Relaxed point defects in Ag2Ga2TeS3 (C2)

Each is one defect in a periodic cell, named by the atoms that it adds and removes. Nearby atoms may have rearranged, and its site needn't be the most stable one. Unless it was free, the lattice is the bulk crystal's, which may come from another functional.

One S vacancy (Ag12Ga12S17Te6, charge +2), loosely relaxed in r2SCAN+rVV10:
47
Lattice="-3.252 8.636 -5.3301 -3.252 -8.636 -5.3301 -12.0416 0 0.0525" pbc="T T T"
Ag -8.668 -0.176 -9.969
S -16.407 -1.344 -9.261
S -10.237 1.666 -9.092
Ga -6.102 -2.771 -8.717
Ga -11.978 0.315 -8.547
S -7.854 -1.46 -7.973
S -13.955 1.36 -7.966
S -13.901 -4.343 -7.905
S -7.859 4.42 -7.801
Ga -15.169 -0.486 -7.605
Ga -9.79 -2.579 -7.294
Ga -9.695 3.042 -7.349
S -5.401 -4.181 -7.046
S -11.497 -1.112 -6.794
S -11.479 4.374 -6.82
Ag -13.604 -2.407 -6.177
Ag -13.288 2.83 -5.993
Ag -7.181 -5.586 -5.914
Ag -7.11 6.007 -5.94
Ag -7.292 -0.552 -5.783
Te -3.427 4.414 -5.487
Te -3.346 -6.959 -5.3
Te -3.799 -1.032 -5.303
Te -8.921 1.667 -5.315
Te -9.356 -4.082 -5.231
Te -9.327 7.423 -5.206
Ag -5.435 -3.347 -4.678
Ag -11.466 -5.845 -4.572
Ag -11.031 0.039 -4.564
Ag -11.357 5.587 -4.625
S -13.086 -3.9 -4.005
Ga -3.032 -4.9 -3.863
Ag -5.301 3.172 -3.908
S -12.991 1.558 -3.843
S -7.175 4.719 -3.706
S -6.973 -1.423 -3.526
Ga -2.731 0.287 -3.296
Ga -8.767 3.152 -3.202
Ga -8.806 -2.718 -3.099
S -10.597 -1.429 -2.542
S -4.554 1.397 -2.471
Ga -12.5 -2.626 -2.141
Ga -12.476 2.997 -2.15
Ga -6.462 0.21 -1.98
S -2.109 -1.17 -1.647
S -8.144 1.691 -1.55
Ag -9.943 0.184 -0.686

One S vacancy (Ag12Ga12S17Te6, charge -2), loosely relaxed in r2SCAN+rVV10:
47
Lattice="-3.252 8.636 -5.3301 -3.252 -8.636 -5.3301 -12.0416 0 0.0525" pbc="T T T"
Ag -8.475 0.09 -10.021
S -10.375 1.542 -9.065
S -16.345 -1.321 -9.047
Ga -12.016 0.069 -8.615
Ga -6.058 -2.704 -8.535
Ga -6.055 3.632 -8.135
S -7.888 -1.425 -7.983
S -13.908 1.23 -7.96
Ga -9.737 3.612 -7.852
Ga -9.72 -2.699 -7.427
Ga -15.813 0.092 -7.313
S -11.479 -1.323 -6.864
S -5.404 1.572 -6.902
S -11.742 4.548 -6.917
S -5.425 -4.094 -6.82
Ag -7.262 5.284 -6.615
Ag -13.304 2.708 -5.984
Ag -7.159 -5.823 -5.949
Ag -13.269 -2.929 -5.923
Ag -7.282 0.082 -5.947
Te -9.275 1.973 -5.584
Te -9.151 7.258 -5.44
Te -9.259 -4.069 -5.289
Te -3.263 4.569 -5.347
Te -3.409 -1.372 -5.206
Te -3.227 -6.659 -5.058
Ag -11.207 0.161 -4.78
Ag -5.369 2.823 -4.676
Ag -11.325 5.69 -4.665
Ag -11.265 -5.924 -4.602
Ag -5.223 -3.38 -3.988
S -7.057 -1.269 -3.788
S -7.103 4.552 -3.816
S -12.828 -4.08 -3.678
S -13.097 1.604 -3.658
Ga -8.798 3.081 -3.304
Ga -8.895 -2.539 -3.197
Ga -2.788 0.181 -3.208
S -4.637 1.446 -2.651
S -10.657 -1.187 -2.632
S -10.66 4.281 -2.629
Ga -12.417 -2.54 -2.063
Ga -6.492 0.185 -2.107
Ga -12.517 3.077 -1.952
S -8.221 1.607 -1.597
S -2.206 -1.257 -1.521
Ag -10.104 0.143 -0.484

One S vacancy (Ag12Ga12S17Te6, charge +1, atomic moments summing to 0.7 μB), loosely relaxed in r2SCAN+rVV10:
47
Lattice="-3.252 8.636 -5.3301 -3.252 -8.636 -5.3301 -12.0416 0 0.0525" pbc="T T T"
Ag -8.642 -0.248 -9.964
S -16.504 -1.333 -9.298
S -10.188 1.654 -9.084
Ga -6.112 -2.785 -8.744
Ga -11.978 0.375 -8.521
S -13.971 1.338 -7.991
S -7.832 -1.461 -7.922
Ga -14.804 -0.847 -7.786
S -7.863 4.431 -7.775
Ga -9.779 -2.543 -7.252
Ga -9.681 3.034 -7.335
S -5.401 -4.158 -7.023
S -11.472 -1.073 -6.77
S -11.496 4.329 -6.798
Ag -13.592 -2.485 -6.154
Ag -13.347 2.776 -6.005
Ag -6.858 -0.385 -5.863
Ag -7.106 6.003 -5.879
Ag -7.156 -5.534 -5.849
Te -3.499 4.365 -5.501
Te -3.98 -0.709 -5.44
Te -3.376 -6.95 -5.299
Te -8.852 1.618 -5.33
Te -9.366 -4.078 -5.211
Te -9.334 7.425 -5.166
Ag -11.456 -5.854 -4.56
Ag -5.183 -3.118 -4.64
Ag -11.425 5.61 -4.634
Ag -11.029 0.086 -4.539
Ga -3.1 -4.822 -3.951
S -13.115 -3.885 -4.03
Ag -5.331 3.123 -3.868
S -13.053 1.526 -3.838
S -7.177 4.714 -3.652
S -7.042 -1.411 -3.537
Ga -2.85 0.271 -3.333
Ga -8.771 3.11 -3.211
Ga -8.822 -2.742 -3.066
S -10.676 4.224 -2.626
S -10.638 -1.458 -2.542
S -4.588 1.4 -2.361
Ga -12.527 2.973 -2.163
Ga -12.55 -2.638 -2.139
Ga -6.496 0.171 -1.966
S -2.161 -1.172 -1.675
S -8.169 1.672 -1.533
Ag -9.981 0.177 -0.692

One S vacancy (Ag12Ga12S17Te6, charge -1, atomic moments summing to 0.7 μB), relaxed in r2SCAN+rVV10:
47
Lattice="-3.252 8.636 -5.3301 -3.252 -8.636 -5.3301 -12.0416 0 0.0525" pbc="T T T"
Ag -8.504 0.034 -10.031
S -16.347 -1.288 -9.031
S -10.309 1.631 -9.049
Ga -11.999 0.164 -8.592
Ga -6.042 -2.696 -8.523
Ga -6.115 3.547 -8.318
S -7.887 -1.434 -7.983
S -13.911 1.309 -7.957
Ga -9.672 3.531 -7.655
Ga -9.738 -2.687 -7.444
Ga -15.828 0.17 -7.33
S -11.481 -1.286 -6.884
S -5.464 1.647 -6.92
S -11.651 4.556 -6.897
S -5.418 -4.082 -6.788
Ag -7.306 5.253 -6.681
Ag -7.174 -5.79 -5.956
Ag -13.236 2.727 -5.964
Ag -13.289 -2.872 -5.938
Ag -7.254 0.024 -5.937
Te -9.266 1.89 -5.515
Te -9.11 7.312 -5.401
Te -9.308 -4.086 -5.309
Te -15.258 4.554 -5.285
Te -3.442 -1.328 -5.237
Te -3.239 -6.738 -5.128
Ag -11.256 0.104 -4.749
Ag -5.352 2.856 -4.676
Ag -11.3 5.756 -4.655
Ag -11.337 -5.906 -4.619
Ag -5.19 -3.399 -3.912
S -7.012 -1.332 -3.777
S -7.11 4.562 -3.849
S -12.92 -4.072 -3.694
S -13.1 1.585 -3.644
Ga -8.794 3.101 -3.283
Ga -8.882 -2.578 -3.224
Ga -2.809 0.174 -3.208
S -4.636 1.463 -2.654
S -10.654 -1.243 -2.632
S -10.659 4.302 -2.632
Ga -6.466 0.177 -2.106
Ga -12.433 -2.57 -2.041
Ga -12.521 3.1 -1.977
S -8.216 1.589 -1.614
S -2.254 -1.319 -1.528
Ag -10.058 0.089 -0.515

One Te vacancy (Ag12Ga12S18Te5, charge +2), relaxed in r2SCAN+rVV10:
47
Lattice="-3.252 8.636 -5.3301 -3.252 -8.636 -5.3301 -12.0416 0 0.0525" pbc="T T T"
Ag -8.852 -0.287 -10.003
S -10.258 1.622 -9.077
S -16.391 -1.194 -9.019
Ga -6.11 -2.596 -8.573
Ga -12.042 0.246 -8.567
S -7.917 -1.379 -7.968
Ga -5.928 3.412 -7.952
S -13.866 -4.293 -7.855
S -13.865 1.502 -7.937
Ga -9.742 -2.662 -7.413
Ga -15.682 0.263 -7.374
Ga -9.744 3.095 -7.377
S -5.465 -4.163 -6.977
S -11.501 -1.285 -6.934
S -5.532 1.503 -6.909
S -11.473 4.505 -6.852
Ag -7.202 -5.795 -5.967
Ag -7.163 5.721 -6.049
Ag -13.206 -2.839 -5.856
Ag -7.258 -0.146 -5.884
Ag -13.191 2.86 -5.872
Te -9.26 -4.079 -5.305
Te -3.263 -1.189 -5.33
Te -9.264 1.665 -5.305
Te -3.254 4.581 -5.332
Te -9.279 7.413 -5.303
Ag -5.374 -2.847 -4.765
Ag -11.275 -0.141 -4.733
Ag -5.357 2.85 -4.727
Ag -11.32 -5.786 -4.632
Ag -11.403 5.72 -4.559
S -7.072 4.507 -3.759
S -7.051 -1.274 -3.669
S -13.012 1.491 -3.705
S -13.074 -4.16 -3.645
Ga -8.805 -2.66 -3.196
Ga -2.867 0.26 -3.236
Ga -8.799 3.096 -3.233
S -4.683 -4.288 -2.761
S -4.679 1.503 -2.663
Ga -12.618 3.405 -2.674
S -10.632 -1.378 -2.645
Ga -12.439 -2.597 -2.042
Ga -6.508 0.254 -2.035
S -2.168 -1.207 -1.596
S -8.288 1.632 -1.524
Ag -9.694 -0.282 -0.614

One Te vacancy (Ag12Ga12S18Te5, charge -2), loosely relaxed in r2SCAN+rVV10:
47
Lattice="-3.252 8.636 -5.3301 -3.252 -8.636 -5.3301 -12.0416 0 0.0525" pbc="T T T"
S -16.443 -1.115 -9.144
S -10.15 1.547 -9.063
Ga -5.9 2.631 -8.822
Ga -6.05 -2.619 -8.567
Ga -11.96 0.158 -8.577
S -7.942 -1.375 -8.162
S -7.752 4.121 -8.067
S -13.845 1.364 -7.995
Ga -9.704 -2.628 -7.437
Ga -9.674 3.105 -7.415
Ga -15.733 0.154 -7.335
S -5.444 -4.151 -6.966
S -11.398 4.531 -6.868
S -11.459 -1.27 -6.841
S -5.351 1.578 -6.751
Ag -7.128 5.732 -6.187
Ag -7.198 -0.076 -6.135
Ag -13.223 2.922 -6.074
Ag -13.155 -3.039 -5.998
Ag -7.147 -5.801 -5.941
Ag -13.923 -7.453 -5.407
Te -9.288 -4.085 -5.303
Te -3.26 -1.361 -5.335
Te -9.277 1.624 -5.308
Te -3.276 4.55 -5.335
Te -9.284 7.304 -5.309
Ag -4.639 -7.438 -5.208
Ag -11.416 -5.84 -4.63
Ag -5.386 -3.078 -4.63
Ag -11.342 -0.09 -4.465
Ag -5.337 2.885 -4.523
Ag -11.445 5.716 -4.431
S -13.187 1.582 -3.871
S -7.079 -1.271 -3.767
S -13.095 -4.143 -3.662
S -7.153 4.527 -3.746
Ga -2.803 0.158 -3.283
Ga -8.844 -2.616 -3.179
Ga -8.869 3.086 -3.194
S -4.685 1.373 -2.593
S -10.792 4.119 -2.546
S -10.597 -1.367 -2.421
Ga -12.502 -2.615 -2.051
Ga -6.574 0.164 -2.041
Ga -12.616 2.646 -1.813
S -2.11 -1.11 -1.476
S -8.391 1.544 -1.532

One Te vacancy (Ag12Ga12S18Te5, charge +1, atomic moments summing to 0.7 μB), relaxed in r2SCAN+rVV10:
47
Lattice="-3.252 8.636 -5.3301 -3.252 -8.636 -5.3301 -12.0416 0 0.0525" pbc="T T T"
Ag -8.873 -0.28 -10.036
S -10.292 1.608 -9.088
S -16.366 -1.219 -9.006
Ga -12.063 0.229 -8.566
Ga -6.132 -2.579 -8.539
S -7.938 -1.342 -7.972
S -13.861 1.502 -7.896
S -13.8 -4.304 -7.76
Ga -5.899 3.623 -7.584
Ga -9.74 -2.654 -7.419
Ga -15.695 0.259 -7.36
Ga -9.746 3.116 -7.409
S -5.49 -4.192 -7.047
S -5.57 1.451 -6.992
S -11.509 -1.294 -6.935
S -11.507 4.484 -6.864
Ag -7.136 5.625 -6.08
Ag -7.208 -5.797 -5.983
Ag -7.26 -0.131 -5.857
Ag -13.2 2.833 -5.761
Ag -13.156 -2.862 -5.737
Te -9.265 -4.073 -5.307
Te -3.269 -1.219 -5.334
Te -9.268 1.703 -5.305
Te -3.259 4.629 -5.337
Te -9.274 7.358 -5.306
Ag -5.425 -2.875 -4.879
Ag -11.286 -0.116 -4.759
Ag -5.348 2.826 -4.833
Ag -11.315 -5.794 -4.618
Ag -11.413 5.631 -4.528
S -7.042 -1.289 -3.667
S -7.037 4.486 -3.744
S -13.047 -4.189 -3.57
S -12.978 1.44 -3.607
Ga -2.857 0.257 -3.259
Ga -8.807 -2.655 -3.189
Ga -8.798 3.118 -3.199
Ga -12.644 3.629 -3.052
S -4.743 -4.3 -2.847
S -4.683 1.503 -2.703
S -10.608 -1.339 -2.645
Ga -12.416 -2.572 -2.075
Ga -6.484 0.234 -2.039
S -2.195 -1.23 -1.613
S -8.251 1.615 -1.515
Ag -9.675 -0.276 -0.584

One Te vacancy (Ag12Ga12S18Te5, charge -1, atomic moments summing to 0.7 μB), relaxed in r2SCAN+rVV10:
47
Lattice="-3.252 8.636 -5.3301 -3.252 -8.636 -5.3301 -12.0416 0 0.0525" pbc="T T T"
Ag -8.693 -0.228 -9.971
S -16.37 -1.221 -9.062
S -10.247 1.63 -9.127
Ga -12.02 0.241 -8.587
Ga -6.012 -2.71 -8.523
S -7.842 -1.414 -7.942
S -13.849 1.467 -7.936
S -13.949 -4.357 -7.849
Ga -9.712 -2.639 -7.391
Ga -15.77 0.282 -7.396
Ga -9.703 3.163 -7.447
S -5.452 1.704 -7.154
S -11.399 -1.168 -6.877
S -11.502 4.501 -6.894
S -5.384 -4.077 -6.804
Ga -15.638 -5.727 -6.721
Ag -7.147 -5.739 -6.05
Ag -7.163 5.634 -6.062
Ag -13.171 -2.78 -6.018
Ag -7.083 0.139 -6.003
Ag -13.149 2.734 -5.799
Te -9.268 -4.091 -5.301
Te -3.259 -1.135 -5.332
Te -9.274 1.727 -5.305
Te -3.254 4.512 -5.328
Te -9.276 7.372 -5.304
Ag -5.406 2.728 -4.812
Ag -11.392 -5.744 -4.552
Ag -5.386 -2.791 -4.593
Ag -11.473 0.134 -4.617
Ag -11.397 5.636 -4.553
Ga -2.897 -5.722 -3.893
S -13.149 -4.07 -3.809
S -7.144 -1.164 -3.734
S -7.049 4.504 -3.72
S -13.095 1.701 -3.459
Ga -8.834 -2.631 -3.215
Ga -2.779 0.282 -3.217
Ga -8.844 3.166 -3.166
S -4.599 -4.362 -2.765
S -10.702 -1.406 -2.663
S -4.695 1.474 -2.67
Ga -12.53 -2.708 -2.085
Ga -6.522 0.244 -2.024
S -2.187 -1.228 -1.556
S -8.294 1.638 -1.482
Ag -9.866 -0.196 -0.637

One Ag vacancy (Ag11Ga12S18Te6, charge -1), relaxed in r2SCAN+rVV10:
47
Lattice="-3.252 8.636 -5.3301 -3.252 -8.636 -5.3301 -12.0416 0 0.0525" pbc="T T T"
Ag -8.572 -0.082 -9.909
S -16.367 -1.254 -9.055
S -10.324 1.645 -9.046
Ga -6.111 -2.601 -8.553
Ga -6.033 3.125 -8.559
Ga -12.056 0.236 -8.522
S -13.931 1.446 -7.953
S -7.866 -1.344 -7.849
Ga -9.692 -2.612 -7.388
Ga -15.829 0.263 -7.394
Ga -9.681 3.063 -7.325
S -5.558 1.59 -6.956
S -5.457 -4.116 -6.924
S -11.461 -1.227 -6.847
S -11.461 4.455 -6.836
Ag -7.204 -5.784 -5.995
Ag -13.231 -2.891 -6.022
Ag -7.178 5.687 -5.982
Ag -13.257 2.844 -5.938
Te -3.278 -1.196 -5.364
Te -8.922 1.559 -5.364
Te -3.283 -6.944 -5.334
Te -9.279 -4.08 -5.282
Te -3.299 4.561 -5.318
Te -9.249 7.439 -5.297
Ag -5.414 -2.835 -4.652
Ag -5.383 2.776 -4.724
Ag -11.369 -5.778 -4.612
Ag -11.149 0.118 -4.642
Ag -11.353 5.748 -4.628
S -7.16 -1.199 -3.789
S -13.111 -4.086 -3.739
S -13.059 1.601 -3.717
S -7.054 4.519 -3.699
Ga -2.794 0.22 -3.258
Ga -8.795 3.055 -3.261
Ga -8.766 -2.67 -3.169
S -4.65 -4.278 -2.693
S -4.65 1.44 -2.667
S -10.643 4.29 -2.666
S -10.651 -1.446 -2.636
Ga -6.512 0.187 -2.102
Ga -12.515 3.11 -2.059
Ga -12.51 -2.641 -2.048
S -2.202 -1.231 -1.566
S -8.212 1.634 -1.532
Ag -9.99 -0.014 -0.644

One Ga vacancy (Ag12Ga11S18Te6, charge -3), loosely relaxed in r2SCAN+rVV10:
47
Lattice="-3.252 8.636 -5.3301 -3.252 -8.636 -5.3301 -12.0416 0 0.0525" pbc="T T T"
Ag -8.321 0.166 -10.059
S -16.324 -1.291 -9.05
S -10.316 1.617 -8.998
Ga -6.046 -2.663 -8.604
Ga -12.065 0.237 -8.535
S -7.882 -1.393 -7.996
S -13.949 1.389 -7.982
S -7.925 4.227 -8.011
Ga -9.7 -2.657 -7.44
Ga -9.755 3.229 -7.39
Ga -15.861 0.201 -7.308
S -5.492 1.595 -7.093
S -5.438 -4.144 -6.966
S -11.466 -1.281 -6.892
S -11.616 4.5 -6.86
Ag -7.19 5.623 -6.131
Ag -7.072 0.043 -5.95
Ag -13.415 2.841 -5.976
Ag -7.122 -5.819 -5.929
Ag -13.079 -3.047 -5.9
Te -3.399 4.587 -5.353
Te -9.231 -4.065 -5.297
Te -15.244 -1.288 -5.279
Te -9.293 1.688 -5.308
Te -9.196 7.425 -5.32
Te -3.161 -6.577 -5.089
Ag -5.381 2.592 -4.828
Ag -11.307 5.748 -4.652
Ag -5.301 -3.021 -4.629
Ag -11.354 -0.041 -4.626
Ag -11.452 -5.647 -4.547
S -7.029 4.473 -3.755
S -7.054 -1.233 -3.722
S -13.123 1.619 -3.741
S -13.166 -4.07 -3.645
Ga -8.812 -2.606 -3.187
Ga -2.796 0.185 -3.244
Ga -8.794 3.103 -3.2
S -4.63 1.465 -2.653
S -10.651 4.319 -2.66
S -10.602 -1.335 -2.566
Ga -12.478 -2.621 -2.157
Ga -6.491 0.251 -2.058
Ga -12.458 2.987 -1.977
S -2.171 -1.202 -1.537
S -8.214 1.648 -1.503
Ag -10.252 0.145 -0.535

One Ga vacancy (Ag12Ga11S18Te6, charge -2, atomic moments summing to 0.7 μB), relaxed in r2SCAN+rVV10:
47
Lattice="-3.252 8.636 -5.3301 -3.252 -8.636 -5.3301 -12.0416 0 0.0525" pbc="T T T"
Ag -8.348 0.15 -10.038
S -16.337 -1.267 -9.043
S -10.321 1.595 -9.047
Ga -6.054 -2.672 -8.605
Ga -12.066 0.209 -8.553
S -7.872 -1.398 -7.987
S -13.926 1.397 -7.979
Ga -9.706 -2.655 -7.457
Ga -9.74 3.19 -7.443
Ga -15.839 0.235 -7.296
S -5.488 1.612 -7.09
S -5.457 -4.115 -6.918
S -11.452 -1.266 -6.891
S -11.566 4.504 -6.876
Ag -7.171 5.548 -6.22
Ag -13.343 2.835 -5.957
Ag -7.171 -5.8 -5.947
Ag -13.072 -3.017 -5.901
Ag -7.047 0.054 -5.939
Te -3.37 4.552 -5.35
Te -9.257 -4.057 -5.305
Te -15.22 -1.256 -5.273
Te -9.287 1.697 -5.332
Te -9.188 7.372 -5.338
Te -3.163 -6.598 -5.004
Ag -5.372 2.586 -4.817
Ag -11.44 -5.667 -4.553
Ag -5.333 -2.898 -4.63
Ag -11.356 -0.019 -4.62
Ag -11.336 5.745 -4.633
S -7.044 4.482 -3.782
S -13.16 -4.088 -3.667
S -7.089 -1.217 -3.725
S -13.111 1.634 -3.667
Ga -8.834 -2.607 -3.192
Ga -2.804 0.203 -3.216
Ga -8.805 3.111 -3.217
S -4.643 -4.47 -2.827
S -10.635 -1.338 -2.556
S -4.66 1.463 -2.646
S -10.661 4.322 -2.635
Ga -12.5 -2.648 -2.144
Ga -6.509 0.235 -2.038
Ga -12.489 3.046 -1.93
S -2.177 -1.21 -1.518
S -8.246 1.647 -1.503
Ag -10.152 0.104 -0.504

One interstitial S atom (Ag12Ga12S19Te6, charge -2), loosely relaxed in r2SCAN+rVV10:
49
Lattice="-3.252 8.636 -5.3301 -3.252 -8.636 -5.3301 -12.0416 0 0.0525" pbc="T T T"
Ag -8.671 -0.154 -9.991
S -10.374 1.608 -9.312
S -16.367 -1.205 -8.962
Ga -12.101 0.199 -8.754
Ga -6.012 -2.661 -8.576
Ga -6.166 2.929 -8.351
S -13.889 -4.264 -7.977
S -7.944 -1.545 -8.049
S -13.938 1.412 -7.986
S -7.995 4.224 -7.926
Ga -9.87 -2.733 -7.583
Ga -9.902 3.016 -7.556
Ga -15.76 0.157 -7.269
S -11.496 -1.234 -7.156
S -11.579 4.43 -7.13
S -5.427 -4.024 -6.804
S -5.567 1.427 -6.725
Ag -7.171 -5.778 -6.263
Ag -7.305 5.992 -6.173
Ag -7.484 -0.066 -6.063
Ag -13.212 2.844 -5.96
Ag -13.034 -3.417 -5.763
Te -9.224 -4.173 -5.489
Te -9.54 7.42 -5.473
Te -9.604 1.563 -5.397
Te -15.029 -1.319 -5.289
Te -3.269 4.534 -5.331
Te -3.357 -6.972 -5.245
Ag -11.575 5.536 -4.778
Ag -11.416 -5.687 -4.597
Ag -5.307 2.854 -4.618
Ag -5.196 -2.763 -4.529
S -11.464 -1.956 -4.197
S -7.117 4.544 -4.058
S -7.201 -1.331 -3.911
S -13.084 1.759 -3.618
Ga -8.854 3.154 -3.508
S -13.233 -4.39 -3.38
Ga -9.204 -2.482 -3.373
Ga -2.671 0.169 -3.267
Ag -11.064 0.319 -3.188
S -4.591 1.29 -2.77
Ga -6.547 0.146 -2.313
Ga -12.212 -2.488 -2.102
Ga -12.504 3.213 -1.939
S -7.893 1.926 -1.812
S -2.088 -1.268 -1.597
S -10.051 -1.458 -1.47
Ag -9.704 0.857 -0.587

One interstitial S atom (Ag12Ga12S19Te6, charge -1, atomic moments summing to 0.7 μB), loosely relaxed in r2SCAN+rVV10:
49
Lattice="-3.252 8.636 -5.3301 -3.252 -8.636 -5.3301 -12.0416 0 0.0525" pbc="T T T"
Ag -8.725 -0.2 -10.023
S -10.381 1.59 -9.243
S -16.356 -1.199 -9.061
Ga -6.023 -2.651 -8.669
Ga -12.106 0.173 -8.717
Ga -6.202 2.93 -8.458
S -7.909 -1.515 -8.059
S -13.931 1.391 -7.976
S -13.874 -4.28 -7.937
S -8 4.22 -7.931
Ga -9.78 -2.75 -7.55
Ga -9.878 2.99 -7.486
Ga -15.779 0.158 -7.331
S -11.402 -1.235 -7.101
S -11.53 4.44 -7.03
S -5.446 -4.006 -6.89
S -5.547 1.472 -6.814
Ag -7.152 -5.769 -6.175
Ag -7.425 -0.039 -6.066
Ag -7.29 5.909 -6.126
Ag -13.221 2.83 -5.992
Ag -12.96 -3.015 -5.907
Te -9.218 -4.149 -5.401
Te -15.336 4.507 -5.355
Te -9.485 7.398 -5.443
Te -3.432 -6.996 -5.312
Te -15.173 -1.297 -5.301
Te -9.555 1.547 -5.333
Ag -11.5 5.567 -4.681
Ag -11.395 -5.71 -4.577
Ag -5.281 -2.87 -4.559
Ag -5.318 2.797 -4.646
S -11.515 -1.877 -4.138
S -7.082 4.517 -3.99
S -7.142 -1.277 -3.88
S -13.091 1.753 -3.664
S -13.295 -4.369 -3.606
Ga -8.826 3.14 -3.435
Ga -9.018 -2.544 -3.296
Ga -2.699 0.184 -3.288
Ag -11.079 0.349 -3.126
S -4.581 1.344 -2.727
Ga -12.401 -2.639 -2.186
Ga -6.515 0.18 -2.244
Ga -12.527 3.216 -1.978
S -7.932 1.899 -1.715
S -10.121 -1.44 -1.613
S -2.149 -1.294 -1.637
Ag -9.716 0.769 -0.441

One interstitial Te atom (Ag12Ga12S18Te7, charge -2), loosely relaxed in r2SCAN+rVV10:
49
Lattice="-3.252 8.636 -5.3301 -3.252 -8.636 -5.3301 -12.0416 0 0.0525" pbc="T T T"
Ag -8.945 -0.463 -9.927
S -10.331 1.588 -9.07
S -16.592 -1.599 -8.879
Ga -5.619 2.82 -8.801
Ga -6.234 -2.925 -8.454
Ga -12.096 0.311 -8.406
S -7.644 4.22 -8.016
S -7.995 -1.569 -7.91
Ga -9.581 3.16 -7.554
Ga -15.704 0.327 -7.528
Ga -9.854 -2.812 -7.445
S -13.455 1.357 -6.995
S -11.139 4.776 -6.987
S -11.483 -1.372 -6.888
S -5.492 1.585 -6.866
S -5.547 -4.276 -6.77
Ag -7.369 6.006 -6.245
Ag -7.338 0.079 -6.072
Ag -7.167 -6.061 -6.023
Ag -13.27 -2.945 -5.938
Ag -12.985 3.602 -5.847
Te -3.34 -1.249 -5.444
Te -9.483 1.689 -5.435
Te -3.464 4.487 -5.353
Te -3.782 -7.043 -5.301
Te -9.219 -4.176 -5.332
Te -9.41 7.591 -5.267
Ag -11.515 -0.116 -4.634
Ag -5.595 2.779 -4.641
Te -12.174 -7.282 -4.538
Ag -5.285 -2.984 -4.529
Ag -11.444 5.743 -4.55
S -7.171 4.689 -4.025
S -7.041 -1.183 -3.889
S -13.106 1.759 -3.794
S -12.966 -3.988 -3.67
Ga -2.756 0.27 -3.456
Ga -8.815 3.169 -3.49
Ga -8.777 -2.576 -3.355
Ag -10.71 -5.308 -3.291
S -4.604 1.398 -2.771
S -10.642 -1.391 -2.641
S -10.67 4.262 -2.61
Ga -6.535 0.273 -2.198
Ga -12.544 -2.534 -1.994
Ga -12.536 3.04 -2.012
S -7.843 2.039 -1.866
S -2.221 -1.108 -1.69
Ag -10.673 -0.399 -0.384

One interstitial Te atom (Ag12Ga12S18Te7, charge -1, atomic moments summing to 0.7 μB), loosely relaxed in r2SCAN+rVV10:
49
Lattice="-3.252 8.636 -5.3301 -3.252 -8.636 -5.3301 -12.0416 0 0.0525" pbc="T T T"
Ag -8.373 0.031 -9.855
Te -14.974 1.251 -9.76
S -10.275 1.589 -9.219
S -16.499 -1.619 -8.732
Ga -12.077 0.298 -8.595
Ga -5.982 3.095 -8.578
Ga -6.207 -2.919 -8.39
Ag -14.269 3.455 -8.264
S -7.953 -1.539 -7.916
Ga -9.759 3.109 -7.597
Ga -9.82 -2.762 -7.51
Ga -15.704 0.335 -7.469
S -11.277 4.751 -7.076
S -11.478 -1.335 -7.019
S -13.328 1.395 -7.047
S -5.515 1.613 -6.909
S -5.597 -4.389 -6.754
Ag -7.201 5.847 -6.241
Ag -7.403 0.157 -6.066
Ag -7.527 -5.855 -6.022
Ag -13.236 -2.878 -5.96
Ag -12.975 3.556 -5.663
Ag -13.302 7.894 -5.733
Te -9.555 1.73 -5.463
Te -9.602 -4.195 -5.368
Te -3.296 -1.179 -5.375
Te -9.25 7.411 -5.399
Te -15.084 -7.02 -5.303
Te -3.439 4.545 -5.313
Ag -5.299 -2.926 -4.717
Ag -11.56 -0.147 -4.74
Ag -5.514 2.732 -4.676
Ag -11.402 5.792 -4.652
S -7.083 -1.272 -3.996
S -7.132 4.55 -3.963
S -13.123 1.704 -3.714
S -13.155 -3.938 -3.624
Ga -8.859 -2.608 -3.469
Ga -8.863 3.163 -3.439
Ga -2.817 0.277 -3.306
S -4.605 -4.346 -2.749
S -10.685 -1.392 -2.685
S -4.724 1.395 -2.729
S -10.691 4.344 -2.641
Ga -6.591 0.152 -2.246
Ga -12.591 -2.487 -1.963
S -8.338 1.551 -1.978
Ga -12.509 3.057 -1.992
S -2.211 -1.04 -1.513

One interstitial Ag atom (Ag13Ga12S18Te6, charge +1), relaxed in r2SCAN+rVV10:
49
Lattice="-3.252 8.636 -5.3301 -3.252 -8.636 -5.3301 -12.0416 0 0.0525" pbc="T T T"
Ag -8.509 -0.027 -9.826
S -10.328 1.636 -9.164
S -16.327 -1.332 -9.001
Ga -11.991 0.173 -8.637
Ga -6.044 3.15 -8.551
Ga -6.055 -2.668 -8.515
Ag -14.309 3.753 -8.119
S -13.916 -4.275 -7.897
S -7.88 -1.465 -7.869
S -7.913 4.306 -7.929
S -13.855 1.285 -7.801
Ga -9.753 -2.71 -7.453
Ga -9.774 3.063 -7.453
Ga -15.804 0.122 -7.313
S -11.438 -1.258 -6.951
S -11.529 4.501 -6.996
S -5.477 -4.197 -6.909
S -5.426 1.632 -6.935
Ag -7.335 -5.65 -5.98
Ag -13.199 -2.785 -5.954
Ag -7.26 0.153 -5.975
Ag -7.261 5.845 -6.027
Ag -13.202 3.075 -5.658
Te -9.436 7.387 -5.359
Te -9.524 -4.132 -5.296
Te -9.442 1.674 -5.329
Te -3.418 4.602 -5.294
Te -15.244 -6.956 -5.235
Te -3.321 -1.241 -5.242
Ag -11.132 -6.71 -4.833
Ag -5.355 -3.075 -4.657
Ag -5.428 2.721 -4.661
Ag -11.436 5.507 -4.674
Ag -11.423 -0.208 -4.644
S -7.055 -1.324 -3.883
S -7.085 4.515 -3.83
S -13.189 -3.936 -3.653
S -13.057 1.591 -3.674
Ga -8.863 -2.59 -3.3
Ga -8.86 3.181 -3.315
Ga -2.83 0.287 -3.216
S -10.671 -1.368 -2.551
S -4.679 1.474 -2.628
Ga -6.473 0.133 -2.214
Ga -12.606 -2.474 -1.955
Ga -12.487 3.076 -2.009
S -8.276 1.503 -1.834
S -2.274 -1.095 -1.467
Ag -9.91 -0.021 -0.509
